Relaxed structures from a DFT study of Cu on Ru's site at the prismatic ⟨a⟩ edge dislocation in Ru (P63/mmc)

They can include metastable forms and reference structures, such as a clean host or a free molecule. Learned potentials proposed many of the starting structures, and made any amorphous part.

The defect in the dipole's cell (CuRu647), relaxed in PBEsol with the first 422 atoms held:
648
Lattice="36.5623 0 0 1.2785 27.9945 0 0 0 8.4954" pbc="T T T"
Ru 24.765 1.202 0.001
Ru 27.54 1.221 0.001
Ru 21.99 1.262 0.001
Ru 30.333 1.317 0.001
Ru 19.19 1.385 0.001
Ru 33.139 1.44 0.001
Ru 16.396 1.511 0.001
Ru 13.59 1.647 0.001
Ru 35.95 1.571 0.001
Ru 2.203 1.706 0.001
Ru 5.069 1.844 0.001
Ru 10.767 1.772 0.001
Ru 7.897 1.909 0.001
Ru 26.142 3.534 0.001
Ru 20.654 3.629 0.001
Ru 23.401 3.554 0.001
Ru 28.887 3.576 0.001
Ru 17.89 3.741 0.001
Ru 31.65 3.666 0.001
Ru 34.426 3.784 0.001
Ru 0.657 3.914 0.001
Ru 15.121 3.865 0.001
Ru 12.313 3.998 0.001
Ru 3.474 4.056 0.001
Ru 9.509 4.143 0.001
Ru 6.395 4.243 0.001
Ru 22.066 5.915 0.001
Ru 24.777 5.869 0.001
Ru 27.488 5.876 0.001
Ru 30.207 5.932 0.001
Ru 19.352 6 0.001
Ru 32.933 6.026 0.001
Ru 16.627 6.112 0.001
Ru 35.669 6.143 0.001
Ru 13.882 6.231 0.001
Ru 1.887 6.271 0.001
Ru 4.671 6.44 0
Ru 8.126 6.424 0.002
Ru 11.076 6.373 0.001
Ru 20.774 8.295 0.001
Ru 18.115 8.397 0.001
Ru 34.137 8.417 0.001
Ru 15.479 8.521 0.001
Ru 36.764 8.554 0.001
Ru 2.775 8.739 0.001
Ru 12.884 8.674 0.001
Ru 5.314 8.927 0
Ru 10.343 8.872 0.001
Ru 7.816 8.973 0
Ru 16.89 10.828 0.001
Ru 1.378 11.002 0.001
Ru 14.286 10.968 0.001
Ru 11.699 11.111 0
Ru 3.963 11.15 0
Ru 9.12 11.232 0
Ru 6.54 11.268 0
Ru 15.657 13.281 0.001
Ru 2.6 13.446 0.001
Ru 13.059 13.422 0.001
Ru 10.453 13.534 0
Ru 5.211 13.555 0
Ru 7.834 13.588 0
Ru 14.404 15.726 0.001
Ru 3.868 15.844 0.001
Ru 11.784 15.834 0.001
Ru 6.508 15.903 0
Ru 9.151 15.898 0
Ru 15.769 18.034 0.001
Ru 2.503 18.141 0.001
Ru 13.133 18.141 0.001
Ru 5.159 18.216 0.001
Ru 7.822 18.243 0
Ru 10.483 18.217 0.001
Ru 17.189 20.329 0.001
Ru 1.092 20.422 0.001
Ru 14.523 20.439 0.001
Ru 3.776 20.514 0.001
Ru 11.845 20.524 0.001
Ru 6.469 20.566 0.001
Ru 9.158 20.57 0.001
Ru 15.982 22.708 0.001
Ru 2.343 22.786 0.001
Ru 13.249 22.813 0.001
Ru 5.077 22.868 0.001
Ru 7.804 22.904 0.001
Ru 10.526 22.884 0.001
Ru 20.261 24.809 0.001
Ru 17.467 24.945 0.001
Ru 34.643 24.894 0.001
Ru 37.432 25.022 0.001
Ru 3.651 25.136 0.001
Ru 14.694 25.067 0.001
Ru 6.417 25.216 0.001
Ru 9.171 25.229 0.001
Ru 11.925 25.176 0.001
Ru 21.782 27.03 0.001
Ru 30.282 26.962 0.001
Ru 33.114 27.098 0.001
Ru 18.981 27.157 0.001
Ru 35.924 27.229 0.001
Ru 16.175 27.292 0.001
Ru 2.173 27.36 0.001
Ru 13.38 27.418 0.001
Ru 4.981 27.483 0.001
Ru 10.567 27.534 0.001
Ru 7.786 27.562 0.001
Ru 26.152 0.435 2.125
Ru 23.372 0.461 2.125
Ru 28.958 0.516 2.125
Ru 20.559 0.578 2.125
Ru 31.766 0.639 2.125
Ru 17.763 0.703 2.125
Ru 14.957 0.839 2.125
Ru 34.579 0.771 2.125
Ru 0.827 0.902 2.125
Ru 3.659 1.037 2.125
Ru 12.157 0.965 2.125
Ru 6.496 1.134 2.125
Ru 9.307 1.102 2.125
Ru 22.014 2.82 2.125
Ru 24.768 2.768 2.125
Ru 27.522 2.782 2.125
Ru 19.245 2.928 2.125
Ru 30.288 2.863 2.125
Ru 16.472 3.05 2.125
Ru 33.07 2.978 2.125
Ru 35.86 3.106 2.125
Ru 2.108 3.243 2.125
Ru 13.678 3.187 2.125
Ru 10.872 3.315 2.124
Ru 4.968 3.399 2.125
Ru 7.934 3.515 2.124
Ru 23.413 5.112 2.125
Ru 26.134 5.093 2.125
Ru 28.861 5.13 2.125
Ru 20.689 5.183 2.125
Ru 31.595 5.213 2.125
Ru 17.957 5.288 2.125
Ru 34.339 5.323 2.125
Ru 0.541 5.446 2.125
Ru 15.217 5.404 2.125
Ru 12.43 5.527 2.125
Ru 3.346 5.568 2.125
Ru 6.318 5.638 2.125
Ru 9.603 5.611 2.124
Ru 22.092 7.472 2.125
Ru 19.414 7.556 2.125
Ru 16.748 7.666 2.125
Ru 35.508 7.695 2.125
Ru 1.57 7.84 2.125
Ru 14.112 7.795 2.125
Ru 4.108 8.04 2.125
Ru 6.596 8.019 2.122
Ru 11.534 7.96 2.124
Ru 9.025 8.075 2.125
Ru 18.169 9.961 2.125
Ru 15.552 10.085 2.125
Ru 36.681 10.11 2.125
Ru 12.957 10.219 2.124
Ru 2.706 10.267 2.124
Ru 5.28 10.43 2.124
Ru 10.38 10.374 2.124
Ru 7.823 10.495 2.124
Ru 16.926 12.399 2.125
Ru 14.328 12.541 2.125
Ru 1.331 12.571 2.125
Ru 3.927 12.704 2.124
Ru 11.735 12.678 2.124
Ru 6.529 12.803 2.124
Ru 9.135 12.777 2.124
Ru 15.679 14.852 2.125
Ru 2.579 14.997 2.124
Ru 13.073 14.981 2.124
Ru 5.198 15.096 2.124
Ru 7.83 15.126 2.124
Ru 10.457 15.081 2.124
Ru 14.427 17.294 2.125
Ru 3.847 17.399 2.124
Ru 11.796 17.395 2.124
Ru 6.497 17.454 2.124
Ru 9.149 17.451 2.124
Ru 15.822 19.598 2.125
Ru 2.46 19.695 2.125
Ru 13.163 19.7 2.124
Ru 5.136 19.769 2.124
Ru 7.815 19.795 2.124
Ru 10.493 19.772 2.124
Ru 17.312 21.883 2.125
Ru 1.005 21.973 2.125
Ru 14.585 21.995 2.125
Ru 3.73 22.066 2.125
Ru 6.45 22.121 2.124
Ru 9.16 22.127 2.124
Ru 11.872 22.081 2.124
Ru 18.818 24.131 2.125
Ru 36.076 24.216 2.125
Ru 2.289 24.333 2.125
Ru 16.049 24.255 2.125
Ru 5.052 24.422 2.124
Ru 10.537 24.442 2.125
Ru 13.284 24.367 2.125
Ru 7.796 24.463 2.124
Ru 20.35 26.348 2.125
Ru 34.553 26.429 2.125
Ru 17.544 26.485 2.125
Ru 14.748 26.611 2.125
Ru 37.363 26.559 2.125
Ru 3.606 26.682 2.125
Ru 11.949 26.733 2.125
Ru 6.4 26.777 2.125
Ru 9.174 26.795 2.124
Ru 24.765 1.202 4.249
Ru 27.54 1.221 4.249
Ru 21.99 1.262 4.249
Ru 30.333 1.317 4.249
Ru 19.19 1.385 4.249
Ru 33.139 1.44 4.249
Ru 16.396 1.511 4.249
Ru 13.59 1.647 4.249
Ru 35.95 1.571 4.249
Ru 2.203 1.706 4.249
Ru 5.069 1.844 4.248
Ru 10.767 1.772 4.249
Ru 7.897 1.909 4.248
Ru 26.142 3.534 4.249
Ru 20.654 3.629 4.249
Ru 23.401 3.554 4.249
Ru 28.887 3.576 4.249
Ru 17.89 3.741 4.249
Ru 31.65 3.666 4.249
Ru 34.426 3.784 4.249
Ru 0.657 3.914 4.249
Ru 15.121 3.864 4.249
Ru 12.313 3.998 4.249
Ru 3.474 4.056 4.248
Ru 9.509 4.143 4.249
Ru 6.395 4.243 4.249
Ru 22.066 5.915 4.249
Ru 24.777 5.869 4.249
Ru 27.488 5.876 4.249
Ru 30.207 5.932 4.249
Ru 19.352 6 4.249
Ru 32.933 6.026 4.249
Ru 16.627 6.112 4.249
Ru 35.669 6.143 4.249
Ru 13.882 6.231 4.248
Ru 1.887 6.271 4.248
Ru 4.671 6.439 4.248
Ru 8.126 6.424 4.25
Ru 11.076 6.373 4.249
Ru 20.774 8.295 4.249
Ru 18.115 8.397 4.249
Ru 34.137 8.417 4.249
Ru 15.479 8.521 4.249
Ru 36.764 8.554 4.249
Ru 2.775 8.739 4.248
Ru 12.884 8.674 4.248
Ru 5.314 8.927 4.248
Ru 10.343 8.872 4.249
Ru 7.816 8.973 4.247
Ru 16.89 10.828 4.249
Ru 1.378 11.002 4.248
Ru 14.286 10.968 4.249
Ru 11.699 11.111 4.248
Ru 3.963 11.15 4.248
Ru 9.12 11.232 4.248
Ru 6.54 11.268 4.248
Ru 15.657 13.281 4.249
Ru 2.6 13.446 4.248
Ru 13.059 13.422 4.248
Ru 10.453 13.534 4.248
Ru 5.211 13.555 4.248
Ru 7.834 13.588 4.248
Ru 14.404 15.726 4.248
Ru 3.868 15.844 4.248
Ru 11.784 15.834 4.248
Ru 6.508 15.903 4.248
Ru 9.151 15.898 4.248
Ru 15.769 18.034 4.249
Ru 2.503 18.141 4.248
Ru 13.133 18.141 4.248
Ru 5.159 18.216 4.248
Ru 7.822 18.243 4.248
Ru 10.483 18.217 4.248
Ru 17.189 20.329 4.249
Ru 1.092 20.422 4.249
Ru 14.523 20.439 4.248
Ru 3.776 20.514 4.248
Ru 11.845 20.524 4.248
Ru 6.469 20.566 4.248
Ru 9.158 20.57 4.248
Ru 15.982 22.708 4.249
Ru 2.343 22.786 4.249
Ru 13.249 22.813 4.248
Ru 5.077 22.868 4.248
Ru 7.804 22.904 4.248
Ru 10.526 22.884 4.248
Ru 20.261 24.809 4.249
Ru 17.467 24.945 4.249
Ru 34.643 24.894 4.249
Ru 37.432 25.022 4.249
Ru 3.651 25.136 4.249
Ru 14.694 25.067 4.249
Ru 6.417 25.216 4.248
Ru 9.171 25.229 4.248
Ru 11.925 25.176 4.248
Ru 21.782 27.03 4.249
Ru 30.282 26.962 4.249
Ru 33.114 27.098 4.249
Ru 18.981 27.157 4.249
Ru 35.924 27.229 4.249
Ru 16.175 27.292 4.249
Ru 2.173 27.36 4.249
Ru 13.38 27.418 4.249
Ru 4.981 27.483 4.249
Ru 10.567 27.534 4.248
Ru 7.786 27.562 4.248
Ru 26.152 0.435 6.373
Ru 23.372 0.461 6.373
Ru 28.958 0.516 6.373
Ru 20.559 0.578 6.373
Ru 31.766 0.639 6.373
Ru 17.763 0.703 6.373
Ru 14.957 0.839 6.372
Ru 34.579 0.771 6.373
Ru 0.827 0.902 6.372
Ru 3.659 1.037 6.372
Ru 12.157 0.965 6.373
Ru 6.496 1.134 6.372
Ru 9.307 1.102 6.372
Ru 22.014 2.82 6.373
Ru 24.768 2.768 6.373
Ru 27.522 2.782 6.373
Ru 19.245 2.928 6.373
Ru 30.288 2.863 6.373
Ru 16.472 3.05 6.373
Ru 33.07 2.978 6.373
Ru 35.86 3.106 6.372
Ru 2.108 3.243 6.372
Ru 13.678 3.187 6.373
Ru 10.872 3.315 6.372
Ru 4.968 3.399 6.372
Ru 7.934 3.515 6.372
Ru 23.413 5.112 6.373
Ru 26.134 5.093 6.373
Ru 28.861 5.13 6.373
Ru 20.689 5.183 6.373
Ru 31.595 5.213 6.373
Ru 17.957 5.288 6.373
Ru 34.339 5.323 6.372
Ru 0.541 5.446 6.372
Ru 15.217 5.404 6.373
Ru 12.43 5.527 6.373
Ru 3.346 5.568 6.373
Ru 6.318 5.638 6.373
Ru 9.602 5.611 6.372
Ru 22.092 7.472 6.373
Ru 19.414 7.556 6.373
Ru 16.748 7.666 6.373
Ru 35.508 7.695 6.373
Ru 1.57 7.84 6.373
Ru 14.112 7.795 6.372
Ru 4.108 8.04 6.372
Ru 6.596 8.019 6.37
Ru 11.534 7.96 6.372
Ru 9.025 8.075 6.372
Ru 18.169 9.961 6.373
Ru 15.552 10.085 6.372
Ru 36.681 10.11 6.372
Ru 12.957 10.219 6.372
Ru 2.706 10.267 6.372
Ru 5.28 10.43 6.371
Ru 10.38 10.374 6.372
Ru 7.823 10.495 6.371
Ru 16.926 12.399 6.372
Ru 14.328 12.541 6.372
Ru 1.331 12.571 6.372
Ru 3.927 12.704 6.372
Ru 11.735 12.678 6.372
Ru 6.529 12.803 6.371
Ru 9.135 12.777 6.371
Ru 15.679 14.852 6.372
Ru 2.579 14.997 6.372
Ru 13.073 14.981 6.372
Ru 5.198 15.096 6.371
Ru 7.83 15.126 6.372
Ru 10.457 15.081 6.371
Ru 14.427 17.294 6.372
Ru 3.847 17.399 6.372
Ru 11.796 17.395 6.372
Ru 6.497 17.454 6.372
Ru 9.149 17.451 6.372
Ru 15.822 19.598 6.372
Ru 2.46 19.695 6.372
Ru 13.163 19.7 6.372
Ru 5.136 19.769 6.372
Ru 7.815 19.795 6.372
Ru 10.493 19.772 6.372
Ru 17.312 21.883 6.372
Ru 1.005 21.973 6.372
Ru 14.585 21.995 6.372
Ru 3.73 22.066 6.372
Ru 6.45 22.121 6.372
Ru 9.16 22.127 6.372
Ru 11.872 22.081 6.372
Ru 18.818 24.131 6.372
Ru 36.076 24.216 6.373
Ru 2.289 24.333 6.372
Ru 16.049 24.255 6.372
Ru 5.052 24.422 6.372
Ru 10.537 24.442 6.372
Ru 13.284 24.367 6.372
Ru 7.796 24.463 6.372
Ru 20.35 26.348 6.372
Ru 34.553 26.429 6.373
Ru 17.544 26.485 6.372
Ru 14.748 26.611 6.372
Ru 37.363 26.559 6.372
Ru 3.606 26.682 6.372
Ru 11.949 26.733 6.372
Ru 6.4 26.777 6.372
Ru 9.174 26.795 6.372
Ru 23.445 8.225 0.001
Ru 26.122 8.201 0.001
Ru 28.802 8.228 0.001
Ru 31.477 8.304 0.001
Ru 24.787 10.548 0.003
Ru 27.44 10.54 0.001
Ru 22.143 10.602 0.002
Ru 30.089 10.601 0.003
Ru 19.51 10.704 0.002
Ru 32.725 10.704 0.002
Ru 35.343 10.842 0.001
Ru 23.48 12.918 0.001
Ru 26.107 12.868 0.001
Ru 28.738 12.899 0.002
Ru 20.866 13.018 0.002
Ru 31.356 13.003 0.001
Ru 18.258 13.145 0.002
Ru 33.963 13.14 0.002
Ru 36.562 13.296 0.001
Ru 22.207 15.32 0
Ru 30.005 15.294 0
Ru 32.602 15.427 0
Ru 19.613 15.457 0.002
Ru 17.013 15.596 0.001
Ru 35.198 15.59 0.001
Ru 1.245 15.731 0.001
Ru 23.568 17.626 0.006
Ru 31.227 17.731 0.005
Ru 20.991 17.775 0.004
Ru 18.39 17.911 0.002
Ru 33.812 17.886 0.004
Ru 36.428 18.025 0.001
Ru 24.925 19.913 0.028
Ru 29.83 19.956 0.013
Ru 19.83 20.199 0.002
Ru 32.367 20.159 -0.001
Ru 34.991 20.302 0.002
Ru 24.322 22.378 0.005
Ru 27.606 22.357 0.012
Ru 30.591 22.426 0.002
Ru 21.504 22.469 0.001
Ru 18.721 22.59 0.001
Ru 33.398 22.553 0.001
Ru 36.161 22.676 0.001
Ru 25.997 24.481 0
Ru 28.967 24.592 0.002
Ru 23.065 24.683 0
Ru 31.83 24.754 0.001
Ru 24.632 26.894 0.001
Ru 27.442 26.861 0.001
Ru 24.78 7.428 2.125
Ru 27.469 7.432 2.125
Ru 30.161 7.485 2.125
Ru 32.845 7.577 2.125
Ru 23.453 9.779 2.125
Ru 26.115 9.754 2.125
Ru 28.778 9.781 2.125
Ru 20.805 9.857 2.125
Ru 31.434 9.857 2.125
Ru 34.068 9.975 2.125
Ru 24.794 12.114 2.125
Ru 27.43 12.089 2.125
Ru 22.156 12.163 2.125
Ru 30.06 12.17 2.125
Ru 19.535 12.272 2.125
Ru 32.688 12.266 2.125
Ru 35.297 12.41 2.125
Ru 26.102 14.399 2.125
Ru 28.724 14.437 2.126
Ru 23.489 14.469 2.125
Ru 20.882 14.578 2.125
Ru 31.332 14.558 2.125
Ru 18.284 14.716 2.125
Ru 33.934 14.704 2.125
Ru 36.532 14.859 2.125
Cu 27.404 16.694 2.126
Ru 24.848 16.765 2.125
Ru 29.952 16.848 2.126
Ru 22.268 16.884 2.125
Ru 19.658 17.03 2.125
Ru 32.535 16.993 2.125
Ru 17.051 17.168 2.125
Ru 35.153 17.156 2.125
Ru 1.209 17.294 2.125
Ru 26.18 19.026 2.126
Ru 23.614 19.128 2.125
Ru 28.59 19.08 2.125
Ru 21.07 19.328 2.125
Ru 31.156 19.258 2.125
Ru 33.728 19.447 2.125
Ru 18.464 19.473 2.125
Ru 36.36 19.582 2.125
Ru 29.282 21.547 2.126
Ru 22.851 21.625 2.125
Ru 25.763 21.555 2.123
Ru 32.056 21.726 2.125
Ru 20.053 21.764 2.125
Ru 34.831 21.855 2.125
Ru 27.528 23.754 2.125
Ru 24.423 23.864 2.124
Ru 30.466 23.946 2.125
Ru 21.626 23.999 2.125
Ru 33.281 24.085 2.125
Ru 26.042 26.086 2.125
Ru 23.17 26.224 2.125
Ru 28.869 26.151 2.125
Ru 31.737 26.292 2.125
Ru 23.445 8.225 4.249
Ru 26.122 8.201 4.249
Ru 28.802 8.228 4.249
Ru 31.477 8.304 4.249
Ru 24.787 10.548 4.247
Ru 27.44 10.54 4.249
Ru 22.143 10.602 4.248
Ru 30.089 10.601 4.247
Ru 19.51 10.704 4.249
Ru 32.725 10.704 4.249
Ru 35.343 10.842 4.248
Ru 26.107 12.868 4.25
Ru 28.738 12.899 4.249
Ru 20.866 13.018 4.249
Ru 18.258 13.145 4.249
Ru 33.963 13.14 4.248
Ru 36.562 13.297 4.248
Ru 19.613 15.457 4.249
Ru 17.013 15.596 4.248
Ru 35.198 15.59 4.248
Ru 1.245 15.731 4.248
Ru 23.568 17.626 4.245
Ru 31.227 17.731 4.246
Ru 20.99 17.775 4.247
Ru 18.39 17.911 4.249
Ru 33.812 17.886 4.246
Ru 36.428 18.025 4.248
Ru 24.925 19.913 4.222
Ru 29.83 19.956 4.236
Ru 19.83 20.2 4.248
Ru 34.991 20.302 4.248
Ru 24.323 22.378 4.246
Ru 27.606 22.357 4.237
Ru 30.591 22.426 4.247
Ru 21.505 22.469 4.249
Ru 18.721 22.59 4.249
Ru 33.398 22.553 4.25
Ru 36.161 22.676 4.249
Ru 28.967 24.592 4.248
Ru 31.83 24.754 4.25
Ru 24.631 26.894 4.249
Ru 27.442 26.861 4.249
Ru 23.48 12.918 4.25
Ru 31.356 13.003 4.25
Ru 24.808 15.222 4.253
Ru 27.407 15.2 4.265
Ru 22.207 15.32 4.251
Ru 30.005 15.294 4.251
Ru 32.602 15.427 4.25
Ru 26.135 17.496 4.265
Ru 28.645 17.562 4.264
Ru 22.414 20.041 4.251
Ru 27.351 19.984 4.333
Ru 32.367 20.159 4.25
Ru 25.997 24.481 4.251
Ru 23.065 24.683 4.25
Ru 24.779 7.427 6.373
Ru 27.469 7.431 6.373
Ru 30.161 7.484 6.373
Ru 32.845 7.577 6.373
Ru 23.453 9.779 6.373
Ru 26.114 9.754 6.373
Ru 28.779 9.78 6.373
Ru 20.804 9.855 6.373
Ru 31.433 9.857 6.373
Ru 34.069 9.974 6.373
Ru 24.786 12.098 6.373
Ru 27.43 12.091 6.373
Ru 22.153 12.163 6.373
Ru 30.069 12.153 6.373
Ru 19.534 12.271 6.373
Ru 32.691 12.266 6.373
Ru 35.299 12.409 6.373
Ru 26.105 14.404 6.373
Ru 28.727 14.437 6.373
Ru 23.487 14.462 6.373
Ru 20.879 14.576 6.373
Ru 31.335 14.551 6.373
Ru 18.281 14.716 6.373
Ru 33.936 14.702 6.373
Ru 36.534 14.859 6.373
Ru 27.402 16.722 6.373
Ru 24.82 16.766 6.373
Ru 29.977 16.844 6.373
Ru 22.245 16.888 6.373
Ru 19.655 17.03 6.373
Ru 32.558 16.995 6.373
Ru 17.05 17.167 6.373
Ru 35.155 17.157 6.373
Ru 1.21 17.294 6.372
Ru 26.113 19.007 6.373
Ru 23.601 19.129 6.373
Ru 28.64 19.051 6.373
Ru 21.059 19.322 6.373
Ru 31.166 19.257 6.373
Ru 33.736 19.442 6.373
Ru 18.462 19.474 6.373
Ru 36.362 19.582 6.373
Ru 29.266 21.546 6.374
Ru 22.857 21.625 6.372
Ru 25.788 21.554 6.371
Ru 32.05 21.726 6.373
Ru 20.054 21.764 6.373
Ru 34.831 21.855 6.373
Ru 27.534 23.743 6.372
Ru 24.426 23.852 6.372
Ru 30.462 23.938 6.373
Ru 21.625 23.998 6.372
Ru 33.281 24.085 6.373
Ru 26.041 26.085 6.373
Ru 28.87 26.149 6.373
Ru 23.171 26.224 6.373
Ru 31.735 26.291 6.373
Ru 27.351 19.985 8.415
Ru 24.808 15.222 8.494
Ru 27.407 15.2 8.481
Ru 26.135 17.496 8.483
Ru 28.645 17.563 8.482
Ru 22.414 20.041 8.495
